Relaxed structures from a DFT study of gaseous SiCl2Br2; name: dibromodichlorosilane

They can include metastable forms and fragments. An ion may have rearranged or come apart. Learned potentials proposed many of the starting structures.

The neutral form of SiCl2Br2 (2 Br, 2 Cl and 1 Si atoms, singlet), relaxed in ωB97X-D3(BJ):
5
pbc="F F F"
Si -0.019 0.027 0.004
Cl -0.19 1.52 -1.346
Cl -1.137 0.47 1.627
Br 2.068 -0.183 0.595
Br -0.722 -1.835 -0.88

The cation of SiCl2Br2 (2 Br, 2 Cl and 1 Si atoms, charge +1, doublet), relaxed in ωB97X-D3(BJ):
5
pbc="F F F"
Si -0.162 0.214 0.025
Cl -0.287 1.578 -1.387
Cl -1.26 0.497 1.632
Br 1.937 -0.407 0.478
Br -0.227 -1.882 -0.748

The anion of SiCl2Br2 (2 Br, 2 Cl and 1 Si atoms, charge -1, doublet), relaxed in ωB97X-D3(BJ):
5
pbc="F F F"
Si -0.051 -0.279 -0.088
Cl -1.253 1.423 -0.373
Cl 1.598 0.473 0.979
Br -1.258 -1.258 1.778
Br 0.965 -0.358 -2.296
